Relaxed surfaces of BIr24Zn24 (Pm)

Miller indices refer to the conventional cell with roughly a = 9.8 Å, b = 8.4 Å, c = 9.1 Å, beta = 113.7°. A slab's termination, or an adsorbate's site, needn't be the most stable one. Unless it was free, the lattice is the bulk crystal's, which may come from another functional.

A (10-1) slab with Cl added as an adsorbate (B2ClIr48Zn48), relaxed in RPBE with the first 49 atoms held:
99
Lattice="8.4828 0 0 0 10.4619 0 0 0 29.8649" pbc="T T F"
Zn 1.398 4.342 6.127
Zn 4.241 4.28 6.08
Zn 7.085 4.342 6.127
Zn 0 9.45 6.2
Zn 2.848 9.525 6.177
Zn 5.635 9.525 6.177
Ir 0 2.713 7.559
Ir 2.844 2.706 7.582
Ir 5.639 2.706 7.582
Ir 4.241 7.9 7.621
Ir 1.426 0.538 7.696
Ir 7.057 0.538 7.696
Ir 1.452 7.884 7.682
Ir 7.031 7.884 7.682
Ir 4.241 0.506 7.794
Ir 2.865 5.675 7.754
Ir 5.618 5.675 7.754
Ir 0 5.645 7.913
B 0 7.486 9.167
Zn 0 9.61 9.35
Zn 1.429 3.92 9.45
Zn 7.054 3.92 9.45
Zn 2.846 9.273 9.45
Zn 5.637 9.273 9.45
Zn 4.241 3.964 9.455
Zn 2.825 1.432 9.931
Zn 5.658 1.432 9.931
Zn 0 1.559 9.934
Zn 1.679 6.44 9.98
Zn 6.804 6.44 9.98
Zn 4.241 6.632 9.965
Ir 0 7.904 11.346
Ir 0 4.938 11.578
Ir 2.855 4.925 11.644
Ir 5.628 4.925 11.644
Ir 1.404 10.227 11.576
Ir 4.241 10.231 11.591
Ir 7.078 10.227 11.576
Ir 1.422 2.684 11.831
Ir 4.241 2.663 11.802
Ir 7.061 2.684 11.831
Ir 2.828 7.963 11.776
Ir 5.654 7.963 11.776
Zn 2.826 1.042 13.441
Zn 5.657 1.042 13.441
Zn 1.388 6.33 13.354
Zn 4.241 6.301 13.424
Zn 7.095 6.33 13.354
Zn 0 1.041 13.474
Zn 8.481 3.722 13.947
Zn 4.246 8.947 13.887
Zn 1.408 8.973 13.888
Zn 7.074 8.973 13.89
Zn 2.845 3.714 13.966
Zn 5.644 3.713 13.966
Ir 8.481 7.353 15.498
Ir 1.439 2.069 15.647
Ir 4.243 2.071 15.599
Ir 2.844 7.348 15.556
Ir 5.641 7.347 15.568
Ir 7.043 2.068 15.651
Ir 1.441 5.107 15.69
Ir 7.039 5.108 15.701
Ir 2.862 10.236 15.745
Ir 4.246 5.075 15.769
Ir 0 10.234 15.827
Ir 5.624 10.237 15.75
B 0 1.6 17.153
Zn 8.478 3.743 17.307
Zn 2.851 3.434 17.399
Zn 5.637 3.438 17.412
Zn 1.424 8.536 17.41
Zn 7.059 8.533 17.428
Zn 4.241 8.592 17.461
Zn 2.838 6.035 17.918
Zn 8.47 6.157 17.904
Zn 1.709 0.567 17.983
Zn 6.777 0.565 17.997
Zn 4.244 0.791 17.988
Zn 5.66 6.038 17.954
Ir 0.007 2.073 19.271
Ir 1.403 4.342 19.494
Ir 7.104 4.331 19.556
Ir 4.229 4.352 19.609
Ir 0.006 9.479 19.56
Ir 2.824 2.169 19.749
Ir 1.421 7.295 19.747
Ir 2.845 9.471 19.68
Ir 5.636 9.452 19.686
Ir 5.651 2.177 19.754
Ir 4.227 7.276 19.818
Ir 7.087 7.305 19.826
Zn 1.338 0.583 21.101
Zn 7.146 0.583 21.091
Zn 4.244 0.555 21.175
Zn 5.682 5.679 21.241
Zn 0.015 5.674 21.318
Zn 2.798 5.669 21.338
Cl 1.393 5.5 23.261

A (10-1) slab with OH added as an adsorbate (B2HIr48OZn48), relaxed in RPBE with the first 49 atoms held:
100
Lattice="8.4828 0 0 0 10.4619 0 0 0 29.8649" pbc="T T F"
Zn 1.398 4.342 6.127
Zn 4.241 4.28 6.08
Zn 7.085 4.342 6.127
Zn 0 9.45 6.2
Zn 2.848 9.525 6.177
Zn 5.635 9.525 6.177
Ir 0 2.713 7.559
Ir 2.844 2.706 7.582
Ir 5.639 2.706 7.582
Ir 4.241 7.9 7.621
Ir 1.426 0.538 7.696
Ir 7.057 0.538 7.696
Ir 1.452 7.884 7.682
Ir 7.031 7.884 7.682
Ir 4.241 0.506 7.794
Ir 2.865 5.675 7.754
Ir 5.618 5.675 7.754
Ir 0 5.645 7.913
B 0 7.486 9.167
Zn 0 9.61 9.35
Zn 1.429 3.92 9.45
Zn 7.054 3.92 9.45
Zn 2.846 9.273 9.45
Zn 5.637 9.273 9.45
Zn 4.241 3.964 9.455
Zn 2.825 1.432 9.931
Zn 5.658 1.432 9.931
Zn 0 1.559 9.934
Zn 1.679 6.44 9.98
Zn 6.804 6.44 9.98
Zn 4.241 6.632 9.965
Ir 0 7.904 11.346
Ir 0 4.938 11.578
Ir 2.855 4.925 11.644
Ir 5.628 4.925 11.644
Ir 1.404 10.227 11.576
Ir 4.241 10.231 11.591
Ir 7.078 10.227 11.576
Ir 1.422 2.684 11.831
Ir 4.241 2.663 11.802
Ir 7.061 2.684 11.831
Ir 2.828 7.963 11.776
Ir 5.654 7.963 11.776
Zn 2.826 1.042 13.441
Zn 5.657 1.042 13.441
Zn 1.388 6.33 13.354
Zn 4.241 6.301 13.424
Zn 7.095 6.33 13.354
Zn 0 1.041 13.474
Zn 0 3.723 13.948
Zn 4.241 8.945 13.886
Zn 1.407 8.972 13.889
Zn 7.076 8.972 13.889
Zn 2.841 3.716 13.966
Zn 5.642 3.716 13.966
Ir 0 7.352 15.507
Ir 4.241 2.075 15.6
Ir 2.843 7.346 15.558
Ir 5.64 7.346 15.558
Ir 1.442 2.073 15.653
Ir 7.041 2.073 15.653
Ir 1.441 5.11 15.698
Ir 7.042 5.11 15.698
Ir 2.862 10.238 15.744
Ir 5.621 10.238 15.744
Ir 4.241 5.077 15.767
Ir 0 10.236 15.822
B 0 1.599 17.153
Zn 0 3.756 17.313
Zn 2.846 3.443 17.407
Zn 5.636 3.443 17.407
Zn 1.435 8.536 17.413
Zn 7.048 8.536 17.413
Zn 4.241 8.597 17.453
Zn 0 6.171 17.936
Zn 1.714 0.571 17.974
Zn 6.769 0.571 17.974
Zn 4.241 0.796 17.982
Zn 2.825 6.043 17.951
Zn 5.657 6.043 17.951
Ir 0 2.064 19.253
Ir 1.392 4.316 19.54
Ir 7.091 4.316 19.54
Ir 0 9.526 19.512
Ir 4.241 4.321 19.588
Ir 2.844 9.513 19.701
Ir 5.639 9.513 19.701
Ir 2.817 2.148 19.756
Ir 5.666 2.148 19.756
Ir 4.241 7.328 19.796
Ir 1.41 7.357 19.806
Ir 7.073 7.357 19.806
Zn 1.379 0.55 21.219
Zn 4.241 0.579 21.209
Zn 7.104 0.55 21.219
Zn 0 5.705 21.209
Zn 2.806 5.695 21.214
Zn 5.677 5.695 21.214
O 0 0.768 22.673
H 0 1.677 23.018

A (10-1) slab with OH added as an adsorbate (B2HIr48OZn48), relaxed in RPBE with the first 49 atoms held:
100
Lattice="8.4828 0 0 0 10.4619 0 0 0 29.8649" pbc="T T F"
Zn 0 5.683 6.143
Zn 2.812 5.682 6.129
Zn 5.671 5.682 6.129
Zn 4.241 0.545 6.168
Zn 1.334 0.572 6.249
Zn 7.149 0.572 6.249
Ir 2.835 2.144 7.608
Ir 5.648 2.144 7.608
Ir 1.416 7.318 7.56
Ir 4.241 7.288 7.589
Ir 7.066 7.318 7.56
Ir 2.852 9.48 7.688
Ir 5.631 9.48 7.688
Ir 1.4 4.318 7.819
Ir 4.241 4.335 7.778
Ir 7.083 4.318 7.819
Ir 0 9.489 7.808
Ir 0 2.055 8.085
Zn 1.702 0.564 9.382
Zn 6.781 0.564 9.382
Zn 4.241 0.778 9.419
Zn 0 6.167 9.45
Zn 2.825 6.04 9.453
Zn 5.658 6.04 9.453
Zn 2.846 3.419 9.935
Zn 5.637 3.419 9.935
Zn 1.429 8.528 9.934
Zn 7.054 8.528 9.934
Zn 4.241 8.572 9.929
Zn 0 3.738 10.007
B 0 1.615 10.217
Ir 0 10.232 11.527
Ir 4.241 5.058 11.593
Ir 2.855 10.229 11.621
Ir 5.627 10.229 11.621
Ir 1.441 2.073 11.708
Ir 7.042 2.073 11.708
Ir 1.436 5.091 11.652
Ir 7.047 5.091 11.652
Ir 4.241 2.07 11.761
Ir 2.838 7.333 11.812
Ir 5.645 7.333 11.812
Ir 0 7.343 11.855
Zn 0 3.714 13.416
Zn 2.839 3.71 13.398
Zn 5.644 3.71 13.398
Zn 4.241 8.943 13.474
Zn 1.401 8.968 13.473
Zn 7.081 8.968 13.473
Zn 0 1.03 13.889
Zn 2.829 1.036 13.924
Zn 5.654 1.036 13.924
Zn 4.242 6.299 13.937
Zn 1.393 6.328 14.006
Zn 7.09 6.328 14.006
Ir 1.427 2.679 15.521
Ir 7.057 2.679 15.521
Ir 4.242 2.655 15.572
Ir 2.831 7.961 15.595
Ir 5.653 7.961 15.595
Ir 2.86 4.916 15.715
Ir 5.624 4.916 15.715
Ir 0 4.934 15.764
Ir 1.408 10.215 15.791
Ir 4.242 10.218 15.777
Ir 7.076 10.215 15.791
Ir 0.001 7.911 16.014
Zn 2.823 1.409 17.435
Zn 5.661 1.409 17.435
Zn 0.001 1.549 17.389
Zn 1.678 6.427 17.37
Zn 6.806 6.427 17.37
Zn 4.242 6.622 17.396
Zn 1.459 3.913 17.894
Zn 7.026 3.913 17.894
Zn 4.242 3.971 17.938
Zn 2.852 9.27 17.968
Zn 5.632 9.27 17.968
Zn 0.001 9.616 18.02
B 0.001 7.495 18.179
Ir 0.001 5.614 19.413
Ir 4.242 0.53 19.603
Ir 2.848 5.647 19.631
Ir 5.636 5.647 19.631
Ir 1.422 0.539 19.679
Ir 7.063 0.539 19.679
Ir 0.001 2.728 19.727
Ir 1.439 7.848 19.685
Ir 7.045 7.848 19.684
Ir 2.826 2.713 19.802
Ir 5.658 2.713 19.802
Ir 4.242 7.851 19.76
Zn 0.001 9.435 21.159
Zn 2.845 9.499 21.171
Zn 5.639 9.499 21.171
Zn 1.401 4.345 21.338
Zn 4.242 4.263 21.294
Zn 7.083 4.344 21.338
O 0.001 4.481 22.802
H 0.001 3.678 23.349
